Relaxed point defects in Y3BO6 (Cmc21)

Each is one defect in a periodic cell, named by the atoms that it adds and removes. Nearby atoms may have rearranged, and its site needn't be the most stable one. Unless it was free, the lattice is the bulk crystal's, which may come from another functional.

One O vacancy (B8O47Y24, charge -2), relaxed in r2SCAN:
79
Lattice="-8.7023 0 5.1277 -8.7023 0 -5.1277 0 -10.907 0" pbc="T T T"
Y -8.675 -6.639 -4.902
O -8.765 -2.292 -3.873
O -10.088 -5.333 -3.738
O -7.303 -5.311 -3.737
O -9.899 -8.151 -3.436
O -7.505 -8.116 -3.392
O -8.683 -10.24 -3.253
B -8.704 -8.795 -2.774
Y -5.983 -6.628 -2.552
Y -7.077 -1.173 -2.582
Y -11.383 -6.655 -2.544
Y -10.376 -1.177 -2.517
Y -4.318 -9.721 -2.338
Y -8.703 -4.303 -2.324
Y -13.067 -9.764 -2.243
O -13.097 -3.242 -1.356
O -8.714 -8.648 -1.273
O -4.361 -3.223 -1.272
O -5.734 -0.126 -1.256
O -10.095 -5.589 -1.172
O -7.299 -5.62 -1.176
O -14.493 -0.156 -1.178
O -11.674 -0.166 -1.144
O -2.947 -0.172 -1.148
O -14.23 -8.154 -0.887
O -11.819 -8.212 -0.884
O -5.526 -8.223 -0.886
O -3.104 -8.22 -0.862
O -9.924 -2.788 -0.882
O -7.532 -2.81 -0.853
O -13.008 -6.089 -0.785
O -4.325 -6.136 -0.766
O -8.726 -0.694 -0.733
B -13.027 -7.522 -0.254
B -4.317 -7.563 -0.241
B -8.722 -2.126 -0.233
Y -1.585 -9.773 0.02
Y -10.371 -9.745 0.035
Y -7.024 -9.714 -0.007
Y -11.433 -4.265 0.019
Y -6.025 -4.261 0.019
Y -2.699 -4.291 0.028
Y -14.716 -4.232 0.02
Y -15.628 -9.78 0.192
Y -8.714 -6.604 0.244
Y -4.352 -1.132 0.238
Y -13.139 -1.1 0.335
O -12.997 -7.609 1.236
O -4.335 -7.681 1.252
O -8.731 -2.262 1.27
O -11.607 -10.772 1.448
O -2.955 -10.754 1.411
O -5.74 -10.742 1.372
O -10.106 -5.295 1.397
O -7.325 -5.305 1.395
O -9.888 -8.127 1.662
O -7.482 -8.115 1.664
O -14.265 -2.694 1.735
O -11.862 -2.699 1.727
O -5.584 -2.657 1.657
O -3.171 -2.673 1.663
O -8.666 -10.217 1.802
O -13.067 -4.78 1.833
O -4.379 -4.763 1.754
B -8.677 -8.787 2.328
B -4.382 -3.336 2.297
B -13.065 -3.356 2.351
Y -11.379 -6.649 2.588
Y -5.991 -6.628 2.577
Y -10.38 -1.223 2.595
Y -7.075 -1.14 2.584
Y -8.705 -4.3 2.808
O -8.705 -8.633 3.803
O -10.074 -5.609 3.963
O -7.295 -5.59 3.959
O -9.931 -2.82 4.242
O -7.53 -2.781 4.228
O -8.773 -0.718 4.37
B -8.735 -2.131 4.887

One O vacancy (B8O47Y24, charge -1, atomic moments summing to 0.7 μB), relaxed in r2SCAN:
79
Lattice="-8.7023 0 5.1277 -8.7023 0 -5.1277 0 -10.907 0" pbc="T T T"
Y -8.689 -6.631 -4.895
O -8.766 -2.282 -3.879
O -10.094 -5.323 -3.735
O -7.305 -5.308 -3.738
O -9.916 -8.147 -3.443
O -7.52 -8.107 -3.41
O -8.689 -10.224 -3.283
B -8.713 -8.787 -2.786
Y -7.062 -1.163 -2.624
Y -11.383 -6.646 -2.544
Y -6.002 -6.636 -2.548
Y -10.379 -1.188 -2.525
Y -13.055 -9.747 -2.3
Y -4.334 -9.735 -2.327
Y -8.699 -4.295 -2.325
O -8.717 -8.65 -1.284
O -13.085 -3.235 -1.321
O -4.354 -3.224 -1.292
O -10.096 -5.593 -1.17
O -7.304 -5.606 -1.173
O -2.951 -0.161 -1.164
O -14.447 -0.12 -1.163
O -11.665 -0.14 -1.159
O -5.741 -0.136 -1.249
O -14.231 -8.199 -0.882
O -11.826 -8.222 -0.883
O -5.539 -8.229 -0.878
O -3.122 -8.226 -0.869
O -9.914 -2.784 -0.879
O -7.516 -2.79 -0.869
O -13.028 -6.116 -0.778
O -4.336 -6.14 -0.767
O -8.716 -0.685 -0.745
B -4.334 -7.564 -0.24
B -13.036 -7.547 -0.249
B -8.704 -2.113 -0.238
Y -1.617 -9.757 0.009
Y -10.367 -9.735 0.031
Y -7.041 -9.731 -0.009
Y -11.41 -4.266 0.015
Y -6.03 -4.255 0.02
Y -2.695 -4.279 0.023
Y -14.728 -4.248 0.018
Y -15.671 -9.784 0.158
Y -8.706 -6.608 0.242
Y -4.359 -1.145 0.231
Y -13.101 -1.138 0.285
O -4.344 -7.687 1.262
O -13.019 -7.645 1.253
O -8.706 -2.248 1.27
O -11.658 -10.766 1.409
O -5.752 -10.757 1.373
O -2.955 -10.762 1.395
O -10.105 -5.302 1.392
O -7.315 -5.31 1.394
O -9.899 -8.128 1.675
O -7.493 -8.133 1.671
O -14.253 -2.684 1.702
O -11.854 -2.687 1.698
O -5.578 -2.664 1.68
O -3.171 -2.674 1.678
O -8.691 -10.222 1.807
O -13.063 -4.773 1.803
O -4.371 -4.765 1.773
B -8.691 -8.795 2.333
B -13.057 -3.353 2.332
B -4.378 -3.344 2.311
Y -11.379 -6.646 2.591
Y -6.011 -6.643 2.584
Y -10.379 -1.204 2.58
Y -7.061 -1.15 2.606
Y -8.704 -4.3 2.805
O -8.708 -8.645 3.819
O -10.085 -5.602 3.963
O -7.301 -5.599 3.958
O -9.93 -2.805 4.226
O -7.528 -2.784 4.233
O -8.754 -0.708 4.36
B -8.736 -2.124 4.882

One O vacancy (B8O47Y24, charge +2), loosely relaxed in r2SCAN:
79
Lattice="-8.7023 0 5.1277 -8.7023 0 -5.1277 0 -10.907 0" pbc="T T T"
Y -8.705 -6.59 -4.958
O -8.703 -2.097 -3.81
O -10.104 -5.353 -3.736
O -7.302 -5.355 -3.737
O -9.876 -8.223 -3.387
O -7.528 -8.225 -3.386
B -8.702 -8.368 -2.632
Y -11.454 -6.602 -2.53
Y -5.95 -6.603 -2.529
Y -10.473 -1.37 -2.472
Y -6.933 -1.368 -2.473
Y -12.979 -9.754 -2.359
Y -4.428 -9.752 -2.36
Y -8.703 -4.377 -2.289
O -8.703 -8.586 -1.269
O -13.058 -3.207 -1.298
O -4.347 -3.208 -1.298
O -10.103 -5.644 -1.161
O -7.302 -5.644 -1.162
O -11.662 -0.173 -1.159
O -5.743 -0.173 -1.159
O -14.415 -0.124 -1.203
O -2.99 -0.124 -1.203
O -14.235 -8.222 -0.925
O -11.837 -8.232 -0.887
O -5.568 -8.231 -0.886
O -3.17 -8.222 -0.924
O -13.046 -6.136 -0.752
O -4.358 -6.136 -0.751
O -9.899 -2.835 -0.841
O -7.507 -2.835 -0.841
O -8.703 -0.703 -0.839
B -13.039 -7.565 -0.25
B -4.365 -7.565 -0.249
B -8.703 -2.125 -0.242
Y -15.669 -9.682 -0.119
Y -1.734 -9.681 -0.12
Y -10.399 -9.736 0.046
Y -7.006 -9.735 0.045
Y -14.726 -4.272 0.008
Y -11.404 -4.297 0.035
Y -6.002 -4.297 0.035
Y -2.68 -4.274 0.009
Y -13.097 -1.163 0.236
Y -4.309 -1.163 0.236
Y -8.703 -6.59 0.298
O -13.075 -7.725 1.246
O -4.33 -7.725 1.247
O -8.703 -2.195 1.26
O -14.601 -10.783 1.39
O -11.714 -10.765 1.386
O -5.691 -10.764 1.385
O -2.803 -10.783 1.39
O -10.092 -5.287 1.408
O -7.314 -5.287 1.408
O -9.909 -8.131 1.683
O -7.496 -8.13 1.683
O -14.222 -2.732 1.672
O -11.834 -2.701 1.691
O -5.573 -2.701 1.692
O -3.185 -2.731 1.671
O -8.701 -10.219 1.803
O -13.032 -4.81 1.833
O -4.375 -4.809 1.832
B -8.702 -8.787 2.311
B -13.021 -3.378 2.332
B -4.386 -3.377 2.332
Y -11.386 -6.635 2.569
Y -6.018 -6.633 2.568
Y -10.391 -1.196 2.568
Y -7.015 -1.194 2.568
Y -8.703 -4.255 2.801
O -8.701 -8.622 3.824
O -10.094 -5.576 3.946
O -7.312 -5.575 3.947
O -9.903 -2.698 4.296
O -7.504 -2.698 4.296
O -8.704 -0.561 4.468
B -8.703 -2.013 4.935

One O vacancy (B8O47Y24), loosely relaxed in r2SCAN:
79
Lattice="-8.7023 0 5.1277 -8.7023 0 -5.1277 0 -10.907 0" pbc="T T T"
Y -8.712 -6.616 -4.884
O -8.713 -2.237 -3.86
O -7.307 -5.355 -3.724
O -10.106 -5.299 -3.729
O -9.85 -8.105 -3.444
O -8.632 -10.166 -3.345
B -8.671 -8.769 -2.802
Y -6.018 -6.657 -2.528
Y -11.382 -6.641 -2.538
Y -10.386 -1.213 -2.529
Y -7.046 -1.179 -2.54
Y -13.054 -9.753 -2.312
Y -4.354 -9.752 -2.318
Y -8.7 -4.314 -2.317
O -8.7 -8.652 -1.304
O -13.067 -3.213 -1.297
O -4.359 -3.21 -1.299
O -10.097 -5.6 -1.164
O -7.3 -5.601 -1.161
O -11.662 -0.152 -1.16
O -5.749 -0.152 -1.163
O -14.458 -0.135 -1.158
O -2.954 -0.146 -1.16
O -14.236 -8.23 -0.89
O -11.835 -8.228 -0.875
O -5.541 -8.233 -0.865
O -3.134 -8.233 -0.874
O -9.913 -2.788 -0.874
O -7.509 -2.779 -0.88
O -13.043 -6.134 -0.758
O -4.34 -6.142 -0.757
O -8.715 -0.688 -0.771
B -13.044 -7.563 -0.241
B -4.335 -7.566 -0.232
B -8.71 -2.113 -0.24
Y -10.361 -9.726 0.027
Y -7.034 -9.714 0.015
Y -1.647 -9.728 0.017
Y -14.723 -4.277 0.032
Y -11.4 -4.275 0.025
Y -6.023 -4.259 0.03
Y -2.698 -4.276 0.02
Y -15.737 -9.688 0.055
Y -8.704 -6.607 0.25
Y -13.064 -1.151 0.25
Y -4.352 -1.143 0.253
O -13.05 -7.7 1.263
O -4.331 -7.697 1.268
O -8.709 -2.239 1.262
O -14.448 -10.761 1.403
O -11.656 -10.761 1.401
O -5.746 -10.751 1.4
O -2.935 -10.757 1.405
O -10.105 -5.306 1.399
O -7.31 -5.306 1.4
O -9.901 -8.13 1.685
O -7.494 -8.127 1.683
O -14.272 -2.684 1.691
O -11.864 -2.678 1.686
O -5.568 -2.668 1.691
O -3.164 -2.677 1.689
O -8.697 -10.222 1.799
O -13.063 -4.773 1.809
O -4.368 -4.767 1.805
B -8.696 -8.797 2.323
B -13.065 -3.346 2.329
B -4.368 -3.343 2.329
Y -11.391 -6.645 2.585
Y -6.01 -6.636 2.586
Y -10.376 -1.192 2.587
Y -7.048 -1.166 2.594
Y -8.703 -4.301 2.813
O -8.696 -8.666 3.823
O -10.103 -5.602 3.961
O -7.303 -5.596 3.961
O -9.914 -2.779 4.253
O -7.507 -2.773 4.256
O -8.719 -0.68 4.374
B -8.712 -2.107 4.892

One O vacancy (B8O47Y24, charge +1, atomic moments summing to 0.5 μB), loosely relaxed in r2SCAN:
79
Lattice="-8.7023 0 5.1277 -8.7023 0 -5.1277 0 -10.907 0" pbc="T T T"
Y -8.704 -6.59 -4.937
O -8.703 -2.235 -3.856
O -10.105 -5.338 -3.737
O -7.3 -5.339 -3.737
O -9.887 -8.152 -3.385
O -7.52 -8.151 -3.385
B -8.703 -8.417 -2.659
Y -11.447 -6.595 -2.525
Y -5.957 -6.597 -2.524
Y -10.41 -1.277 -2.522
Y -6.995 -1.276 -2.522
Y -13.025 -9.756 -2.333
Y -4.381 -9.755 -2.334
Y -8.703 -4.338 -2.316
O -8.703 -8.556 -1.265
O -13.05 -3.211 -1.301
O -4.355 -3.212 -1.301
O -10.103 -5.615 -1.163
O -7.303 -5.615 -1.164
O -11.658 -0.163 -1.165
O -5.747 -0.163 -1.165
O -14.439 -0.143 -1.182
O -2.966 -0.142 -1.181
O -14.261 -8.231 -0.886
O -11.853 -8.233 -0.883
O -5.552 -8.233 -0.882
O -3.145 -8.232 -0.886
O -9.901 -2.802 -0.864
O -7.504 -2.802 -0.864
O -13.058 -6.14 -0.752
O -4.347 -6.141 -0.752
O -8.703 -0.686 -0.792
B -13.055 -7.569 -0.239
B -4.351 -7.569 -0.238
B -8.703 -2.117 -0.241
Y -15.716 -9.727 -0.033
Y -10.383 -9.734 0.031
Y -7.022 -9.734 0.03
Y -1.689 -9.724 -0.034
Y -14.719 -4.275 0.009
Y -11.394 -4.274 0.032
Y -6.012 -4.274 0.033
Y -2.686 -4.277 0.01
Y -13.071 -1.156 0.243
Y -4.335 -1.157 0.242
Y -8.703 -6.588 0.281
O -13.066 -7.713 1.26
O -4.34 -7.714 1.26
O -8.702 -2.226 1.258
O -14.502 -10.769 1.397
O -11.675 -10.761 1.392
O -5.73 -10.76 1.391
O -2.903 -10.769 1.396
O -10.102 -5.297 1.404
O -7.305 -5.297 1.404
O -9.906 -8.133 1.683
O -7.499 -8.133 1.683
O -14.241 -2.707 1.672
O -11.846 -2.688 1.689
O -5.56 -2.688 1.689
O -3.165 -2.706 1.671
O -8.702 -10.223 1.8
O -13.044 -4.793 1.821
O -4.361 -4.792 1.821
B -8.702 -8.796 2.317
B -13.04 -3.361 2.328
B -4.365 -3.36 2.327
Y -11.381 -6.649 2.578
Y -6.024 -6.647 2.577
Y -10.373 -1.195 2.579
Y -7.032 -1.194 2.579
Y -8.703 -4.281 2.803
O -8.702 -8.651 3.827
O -10.097 -5.595 3.95
O -7.309 -5.595 3.95
O -9.907 -2.764 4.255
O -7.499 -2.764 4.255
O -8.703 -0.665 4.38
B -8.703 -2.096 4.897
